Relaxed structures: R-3m PdCoO2(01-12) on Fm-3m Ir2P(110)

4 cells of PdCoO2(01-12) on 3 of Ir2P(110), with [2-1-10] along [001]; the film is strained by −1.8% and −4.3% in the plane and +3.2% along its normal. The learned potential PET-MAD placed the film on the substrate, for up to three pairs of terminations. DFT then relaxed up to 6 Å on each side of the interface, with the rest of the substrate held and the rest of the film rigid, and the same atoms of each slab alone.

The interface (20 Co, 36 Ir, 40 O, 18 P and 20 Pd atoms), relaxed in r2SCAN+rVV10:
134
Lattice="0 5.531 0 -11.733 0 0 0 0 35.84" pbc="T T F"
Ir -11.73 1.362 6.67
Ir -7.819 1.362 6.67
Ir -3.908 1.362 6.67
P -9.774 2.77 6.653
P -5.863 2.77 6.653
P -1.952 2.77 6.653
Ir -11.729 4.173 6.671
Ir -7.818 4.173 6.671
Ir -3.907 4.173 6.671
P -11.729 0.003 8.556
P -7.818 0.003 8.556
P -3.907 0.003 8.556
Ir -9.774 1.385 8.59
Ir -5.863 1.385 8.59
Ir -1.952 1.385 8.59
Ir -9.775 4.148 8.592
Ir -5.864 4.148 8.592
Ir -1.953 4.148 8.592
Ir -11.731 1.382 10.525
Ir -7.82 1.382 10.525
Ir -3.909 1.382 10.525
P -9.775 2.767 10.541
P -5.864 2.767 10.541
P -1.953 2.767 10.541
Ir -11.731 4.149 10.525
Ir -7.82 4.149 10.525
Ir -3.909 4.149 10.525
P -7.82 0.001 12.453
P -3.905 0.003 12.478
Ir -9.789 1.378 12.488
Ir -5.856 1.399 12.487
Ir -1.949 1.373 12.49
Ir -9.773 4.148 12.489
Ir -1.959 4.142 12.501
Ir -5.859 4.16 12.489
P -0.002 5.52 12.486
Ir -7.823 1.407 14.388
Ir -3.901 1.412 14.425
Ir -11.722 4.122 14.439
Ir -7.823 4.128 14.413
Ir 0 1.364 14.457
P -9.808 2.75 14.488
P -1.932 2.741 14.484
P -5.854 2.795 14.504
Ir -3.913 4.151 14.452
P -7.749 0.032 16.178
P -4.03 0.03 16.261
P -0.014 5.477 16.329
Ir -1.945 1.298 16.424
Ir -9.8 1.35 16.442
Ir -1.909 4.042 16.419
Ir -5.85 1.504 16.462
Ir -9.812 4.11 16.463
Ir -5.898 4.216 16.484
O -3.001 3.912 18.211
O -2.982 1.223 18.267
O -8.897 1.262 18.318
O -8.892 3.967 18.3
Co -4.139 2.552 18.784
Co -4.095 5.315 18.771
Pd -7.008 1.218 18.919
Co -9.958 2.61 18.908
Pd -7.008 3.954 18.914
Co -9.942 5.37 18.906
Pd -1.178 1.21 19.037
Pd -1.194 3.95 19.015
O -11.029 1.217 19.542
O -5.147 1.168 19.489
O -5.151 3.948 19.484
O -11.039 3.994 19.538
O -9.379 2.601 20.718
O -3.507 2.578 20.672
O -3.505 5.338 20.668
O -9.375 5.363 20.714
Co -10.457 1.214 21.331
Co -4.579 1.192 21.297
Pd -7.521 2.59 21.334
Co -10.461 3.981 21.33
Co -4.581 3.959 21.297
Pd -7.519 5.354 21.33
Pd -1.677 2.586 21.36
Pd -1.674 5.348 21.352
O -5.66 2.578 21.937
O -5.66 5.345 21.937
O -11.542 2.594 21.957
O -11.542 5.361 21.956
O -9.885 1.205 23.135
O -4.018 1.202 23.121
O -9.885 3.97 23.134
O -4.018 3.967 23.12
Pd -8.033 1.201 23.748
Pd -2.167 1.201 23.748
Co -10.967 2.587 23.75
Co -5.1 2.587 23.75
Pd -8.033 3.966 23.748
Pd -2.167 3.966 23.748
Co -10.967 5.352 23.75
Co -5.1 5.352 23.75
O -6.182 1.204 24.363
O -0.316 1.204 24.363
O -6.182 3.969 24.363
O -0.316 3.969 24.363
O -10.405 2.586 25.551
O -4.538 2.586 25.551
O -10.405 5.351 25.551
O -4.538 5.351 25.551
Co -11.48 1.203 26.18
Co -5.614 1.203 26.18
Pd -8.55 2.586 26.154
Pd -2.684 2.586 26.154
Co -11.48 3.968 26.18
Co -5.614 3.968 26.18
Pd -8.55 5.351 26.154
Pd -2.684 5.351 26.154
O -6.694 2.586 26.786
O -0.828 2.586 26.786
O -6.694 5.351 26.786
O -0.828 5.351 26.786
O -10.938 1.201 28.002
O -5.072 1.201 28.002
O -10.938 3.967 28.002
O -5.072 3.967 28.002
Pd -9.037 1.202 28.537
Pd -3.171 1.202 28.537
Pd -9.037 3.968 28.537
Pd -3.171 3.968 28.537
Co -6.226 2.584 28.577
Co -0.36 2.584 28.577
Co -6.226 5.349 28.577
Co -0.36 5.349 28.577
O -7.21 1.201 29.226
O -1.344 1.201 29.226
O -7.21 3.967 29.226
O -1.344 3.967 29.226

The strained slab of R-3m PdCoO2(01-12) alone (20 Co, 40 O and 20 Pd atoms), relaxed in r2SCAN+rVV10:
80
Lattice="0 5.531 0 -11.733 0 0 0 0 24" pbc="T T F"
O -8.842 1.196 6.543
O -2.975 1.196 6.543
O -8.842 3.962 6.543
O -2.975 3.962 6.543
Pd -7.005 1.196 7.2
Pd -1.139 1.196 7.2
Co -9.839 2.579 7.177
Co -3.973 2.579 7.176
Pd -7.005 3.962 7.2
Pd -1.139 3.962 7.2
Co -9.839 5.345 7.177
Co -3.973 5.345 7.177
O -10.983 1.196 7.765
O -5.116 1.196 7.765
O -10.983 3.962 7.764
O -5.116 3.962 7.764
O -9.358 2.579 8.971
O -3.492 2.579 8.971
O -9.358 5.344 8.971
O -3.492 5.344 8.971
Co -10.441 1.196 9.571
Co -4.575 1.196 9.571
Pd -7.507 2.578 9.58
Pd -1.64 2.579 9.58
Co -10.441 3.961 9.571
Co -4.575 3.961 9.571
Pd -7.507 5.344 9.58
Pd -1.64 5.344 9.58
O -11.524 2.579 10.194
O -5.657 2.579 10.194
O -11.523 5.344 10.194
O -5.657 5.344 10.194
O -9.877 1.195 11.387
O -4.011 1.195 11.387
O -9.877 3.961 11.387
O -4.011 3.961 11.387
Pd -8.024 1.193 12.002
Pd -2.158 1.193 12.002
Co -10.958 2.579 12.003
Co -5.091 2.579 12.003
Pd -8.024 3.958 12.002
Pd -2.158 3.958 12.002
Co -10.958 5.344 12.003
Co -5.091 5.344 12.003
O -6.173 1.196 12.617
O -0.307 1.196 12.617
O -6.173 3.961 12.617
O -0.307 3.961 12.617
O -10.396 2.578 13.805
O -4.529 2.578 13.805
O -10.396 5.343 13.805
O -4.529 5.343 13.805
Co -11.472 1.195 14.434
Co -5.605 1.195 14.434
Pd -8.542 2.578 14.408
Pd -2.675 2.578 14.408
Co -11.472 3.96 14.434
Co -5.605 3.96 14.434
Pd -8.542 5.343 14.408
Pd -2.675 5.343 14.408
O -6.685 2.578 15.039
O -0.819 2.578 15.039
O -6.685 5.343 15.039
O -0.819 5.343 15.039
O -10.93 1.193 16.255
O -5.063 1.193 16.255
O -10.93 3.959 16.255
O -5.063 3.959 16.255
Pd -9.028 1.194 16.79
Pd -3.162 1.194 16.79
Co -6.218 2.576 16.83
Co -0.351 2.576 16.83
Pd -9.028 3.959 16.79
Pd -3.162 3.959 16.79
Co -6.218 5.341 16.83
Co -0.351 5.341 16.83
O -7.201 1.193 17.479
O -1.335 1.193 17.479
O -7.201 3.959 17.479
O -1.335 3.959 17.479
